Relaxed surfaces of YBO3 (Pnma)

Miller indices refer to the conventional cell with roughly a = 5.5 Å, b = 5.0 Å, c = 7.9 Å. A slab's termination, or an adsorbate's site, needn't be the most stable one. Unless it was free, the lattice is the bulk crystal's, which may come from another functional.

A (101) slab (12 B, 36 O and 12 Y atoms), relaxed in r2SCAN:
60
Lattice="4.9692 0 0 0 9.5385 0 0 0 27.9961" pbc="T T F"
O 2.504 4.901 7.716
O 4.95 4.901 7.716
B 3.727 4.422 8.08
Y 1.242 2.957 8.219
O 0.079 0.923 8.36
O 2.405 0.923 8.36
B 1.242 0.252 8.581
O 3.727 3.295 8.888
Y 1.242 6.406 8.852
O 1.242 8.579 9.227
O 3.727 7.218 9.263
Y 3.727 9.431 9.935
B 3.727 6.222 10.189
O 1.242 3.176 10.347
O 2.553 5.644 10.606
O 4.901 5.644 10.606
B 1.242 1.931 10.928
Y 3.727 3.461 11.142
O 0.057 1.367 11.284
O 2.428 1.367 11.284
O 2.535 8.153 12.091
O 4.919 8.153 12.091
Y 1.242 6.118 12.495
B 3.727 7.637 12.511
O 0.063 3.937 12.979
O 2.421 3.937 12.979
Y 1.242 0.21 13.144
B 1.242 3.337 13.345
O 3.727 6.492 13.267
O 3.727 0.962 13.838
O 1.242 2.256 14.158
O 1.242 6.264 14.729
B 3.727 9.42 14.651
Y 3.727 3.008 14.852
O 2.548 8.819 15.018
O 4.906 8.819 15.018
B 1.242 5.119 15.485
Y 3.727 6.638 15.501
O 0.05 4.603 15.906
O 2.434 4.603 15.906
O 2.542 1.851 16.712
O 4.912 1.851 16.712
Y 1.242 9.295 16.854
B 3.727 1.286 17.068
O 0.068 7.112 17.39
O 2.416 7.112 17.39
O 3.727 0.041 17.649
B 1.242 6.534 17.807
Y 1.242 3.326 18.061
O 1.242 5.538 18.733
O 3.727 4.177 18.769
Y 3.727 6.35 19.144
O 1.242 9.462 19.108
B 3.727 2.966 19.415
O 2.564 2.295 19.636
O 4.89 2.295 19.636
Y 3.727 0.261 19.777
B 1.242 8.334 19.916
O 0.02 7.855 20.28
O 2.465 7.855 20.28

A (210) slab (20 B, 60 O and 20 Y atoms), relaxed in r2SCAN with the first 36 atoms held:
100
Lattice="7.7647 0 0 0 11.3782 0 0 0 26.5205" pbc="T T F"
B 1.813 0.474 11.069
B 2.07 6.163 11.069
O 6.394 4.585 11.217
O 5.253 10.274 11.217
Y 0.67 3.139 11.39
Y 3.212 8.828 11.39
O 2.511 1.52 11.612
O 1.371 7.209 11.612
O 5.253 1.178 12.489
O 6.394 6.867 12.489
Y 4.552 5.248 12.711
Y 7.095 10.937 12.711
O 2.511 3.802 12.884
O 1.371 9.491 12.884
B 5.952 2.224 13.032
B 5.695 7.913 13.032
O 7.305 2.182 13.107
O 4.342 7.871 13.107
O 0.46 4.856 13.414
O 3.423 10.545 13.414
B 1.813 4.814 13.488
B 2.07 10.503 13.488
O 5.253 3.236 13.636
O 6.394 8.925 13.636
Y 3.212 1.79 13.81
Y 0.67 7.479 13.81
O 1.371 0.171 14.032
O 2.511 5.86 14.032
O 5.253 5.518 14.908
O 6.394 11.207 14.908
Y 7.095 3.899 15.13
Y 4.552 9.588 15.13
O 1.371 2.453 15.304
O 2.511 8.142 15.304
B 5.695 0.875 15.452
B 5.952 6.564 15.452
O 7.261 4.362 7.464
O 4.386 10.051 7.464
B 6.07 4.839 7.887
B 5.577 10.528 7.887
O 5.024 3.917 7.953
O 6.623 9.606 7.953
O 1.034 0.765 8.08
Y 6.98 2.296 8.074
O 2.848 6.454 8.08
Y 4.667 7.985 8.074
O 5.774 0.418 8.438
O 5.873 6.107 8.438
B 1.863 1.732 8.599
B 2.019 7.421 8.599
O 3.203 1.815 8.671
O 0.679 7.504 8.671
Y 3.126 4.321 8.989
Y 0.756 10.01 8.989
O 1.208 2.873 9.127
O 2.674 8.562 9.127
O 6.361 2.486 10.169
O 5.286 8.175 10.169
Y 4.479 0.96 10.279
Y 7.168 6.649 10.279
O 1.359 5.142 10.473
O 2.524 10.831 10.473
B 5.668 3.583 10.642
B 5.979 9.272 10.642
O 4.315 3.536 10.735
O 7.333 9.225 10.735
O 0.46 0.509 10.99
O 3.422 6.198 10.99
O 4.342 0.839 15.531
O 7.305 6.529 15.531
O 3.45 3.502 15.786
O 0.432 9.191 15.786
B 2.097 3.455 15.879
B 1.785 9.144 15.879
O 6.406 1.896 16.048
O 5.241 7.585 16.048
Y 0.596 0.388 16.242
Y 3.286 6.077 16.242
O 1.403 4.552 16.352
O 2.479 10.241 16.352
O 6.556 4.165 17.393
O 5.091 9.854 17.393
Y 4.639 2.716 17.531
Y 7.008 8.406 17.531
O 4.561 5.222 17.849
O 7.086 10.912 17.849
B 5.902 5.306 17.922
B 5.746 10.995 17.922
O 1.891 0.931 18.082
O 1.991 6.62 18.082
O 4.917 0.584 18.44
Y 0.784 4.742 18.446
O 6.731 6.273 18.44
Y 3.098 10.431 18.446
B 1.695 2.199 18.633
O 2.74 3.121 18.568
B 2.188 7.888 18.633
O 1.142 8.81 18.568
O 0.503 2.676 19.056
O 3.379 8.365 19.056

A (111) slab (16 B, 48 O and 16 Y atoms), relaxed in r2SCAN with the first 34 atoms held:
80
Lattice="7.4421 0 0 3.318 8.6009 0 0 0 29.3092" pbc="T T F"
O 5.825 1.757 12.036
O 6.649 3.972 12.157
O 9.002 6.975 12.229
O 5.367 8.045 12.633
Y 7.288 0.173 12.735
B 5.888 2.954 12.669
Y 8.852 4.509 12.659
Y 3.472 1.418 13.235
O 1.269 2.146 13.336
Y 5.226 5.683 13.311
B 8.19 7.238 13.3
O 5.076 3.217 13.741
O 7.429 6.22 13.812
O 8.253 8.435 13.934
O 2.873 4.965 14.329
B 7.95 2.39 14.45
O 3.622 7.209 14.389
O 7.138 1.392 14.92
B 2.81 6.211 14.86
O 7.887 3.636 14.98
O 2.507 0.166 15.376
O 3.331 2.381 15.497
O 5.684 5.384 15.568
B 2.57 1.363 16.009
Y 5.535 2.918 15.998
O 9.491 6.454 15.973
Y 7.288 7.182 16.074
B 4.872 5.647 16.64
Y 3.472 8.428 16.574
O 5.393 0.556 16.676
Y 1.908 4.092 16.651
O 1.758 1.626 17.08
O 4.111 4.629 17.152
O 4.935 6.844 17.273
O 5.898 2.258 8.204
B 5.636 0.964 8.383
O 4.398 0.357 8.487
O 1.645 3.373 8.712
O 6.647 0.069 8.758
O 2.442 5.706 8.788
O 4.903 8.291 8.976
B 9.146 4.631 9.196
Y 2.762 1.555 9.427
Y 4.431 6.201 9.62
B 0.386 0.13 9.662
Y 6.885 3.096 9.918
O 4.666 3.873 9.986
Y 8.555 7.292 9.999
O 8.282 4.924 10.278
O 0.655 1.366 10.379
O 3.288 7.725 10.678
O 6.215 6.598 10.95
O 3.668 0.243 11.139
B 3.826 3.96 11.056
O 2.991 2.954 11.474
B 6.14 7.834 11.521
O 3.702 5.185 11.678
O 7.058 3.416 17.631
B 4.62 0.767 17.788
O 7.769 5.647 17.835
O 7.092 8.358 18.171
B 6.934 4.641 18.254
O 4.545 2.003 18.359
O 7.472 0.875 18.631
O 10.105 7.235 18.93
O 2.479 3.676 19.032
Y 2.205 1.309 19.31
O 6.094 4.727 19.323
Y 3.875 5.504 19.391
B 10.374 8.47 19.647
Y 6.329 2.399 19.689
Y 7.998 7.045 19.883
B 1.614 3.97 20.114
O 5.857 0.31 20.333
O 8.318 2.895 20.521
O 9.115 5.227 20.597
O 4.113 8.532 20.552
O 6.362 8.244 20.822
B 5.124 7.637 20.926
O 4.862 6.343 21.106

A (211) slab (20 B, 60 O and 20 Y atoms), relaxed in r2SCAN with the first 36 atoms held:
100
Lattice="9.2187 0 0 3.8615 10.0381 0 0 0 26.7522" pbc="T T F"
Y 2.036 3.116 11.392
O 8.69 6.36 11.395
B 10.667 9.742 11.388
Y 6.645 3.046 11.497
B 4.344 4.839 11.464
O 3.12 5.333 11.833
O 5.483 5.4 11.938
O 6.759 0.827 12.172
O 9 2.664 12.27
O 4.918 8.129 12.504
O 7.282 8.195 12.609
Y 9.113 0.444 12.945
O 10.93 7.168 13.048
B 6.058 8.69 12.978
Y 4.504 0.374 13.051
B 8.953 3.786 13.054
O 2.988 2.539 13.366
O 5.351 2.662 13.387
O 7.729 4.319 13.365
O 10.093 4.442 13.386
B 4.127 3.194 13.698
Y 8.576 6.606 13.702
O 6.011 9.851 13.705
Y 3.967 6.536 13.807
B 10.884 8.329 13.774
O 9.66 8.823 14.143
O 12.023 8.89 14.248
O 4.081 4.317 14.482
O 6.321 6.154 14.58
O 7.597 1.581 14.814
O 0.742 1.648 14.919
B 8.737 2.142 15.288
Y 6.435 3.935 15.255
O 4.39 0.62 15.357
Y 1.825 3.865 15.361
B 6.274 7.277 15.364
O 8.968 5.593 7.688
O 1.329 0.809 7.81
O 3.726 1.287 8
B 2.387 1.527 8.196
B 8.911 6.796 8.315
Y 9.343 3.727 8.538
O 6.927 0.159 8.573
Y 4.313 3.482 8.688
O 7.722 7.437 8.667
O 3 5.382 8.811
O 10.01 7.509 8.764
O 2.15 2.758 8.933
O 5.339 5.562 8.906
B 7.084 1.432 9.009
B 4.099 6.16 8.978
Y 8.631 9.472 9.078
Y 3.954 9.749 9.242
O 8.365 1.879 9.256
O 6.047 2.253 9.381
O 3.999 7.448 9.498
O 6.306 9.197 9.957
O 7.72 4.55 10.184
O 10.042 4.723 10.388
Y 6.424 6.951 10.45
Y 11.088 6.955 10.616
B 2.426 0.293 10.72
B 8.781 5.206 10.716
O 4.348 3.596 10.856
O 1.194 0.85 11.022
O 3.559 0.957 11.053
O 9.527 9.088 11.072
O 11.903 9.218 11.098
O 9.521 6.023 15.699
O 2.668 6.131 15.73
O 5.038 7.801 15.654
O 7.415 7.93 15.68
O 8.732 3.385 15.896
B 4.299 1.775 16.036
B 10.654 6.687 16.033
Y 1.992 0.026 16.136
Y 6.656 0.03 16.302
O 3.039 2.258 16.364
O 5.36 2.43 16.568
O 10.635 7.822 16.795
O 3.724 9.57 17.254
O 7.033 4.728 17.372
O 4.715 5.101 17.496
Y 3.769 7.269 17.51
B 5.996 5.548 17.743
Y 8.311 7.547 17.674
B 8.981 0.821 17.774
O 7.741 1.419 17.846
O 1.711 4.222 17.819
O 0.861 1.599 17.941
O 6.931 9.51 17.988
Y 8.768 3.499 18.064
O 9.22 9.582 18.085
Y 3.737 3.253 18.214
O 6.154 6.821 18.179
B 4.169 0.185 18.437
B 10.693 5.454 18.557
O 9.354 5.693 18.752
O 2.532 6.172 18.942
O 4.113 1.388 19.064
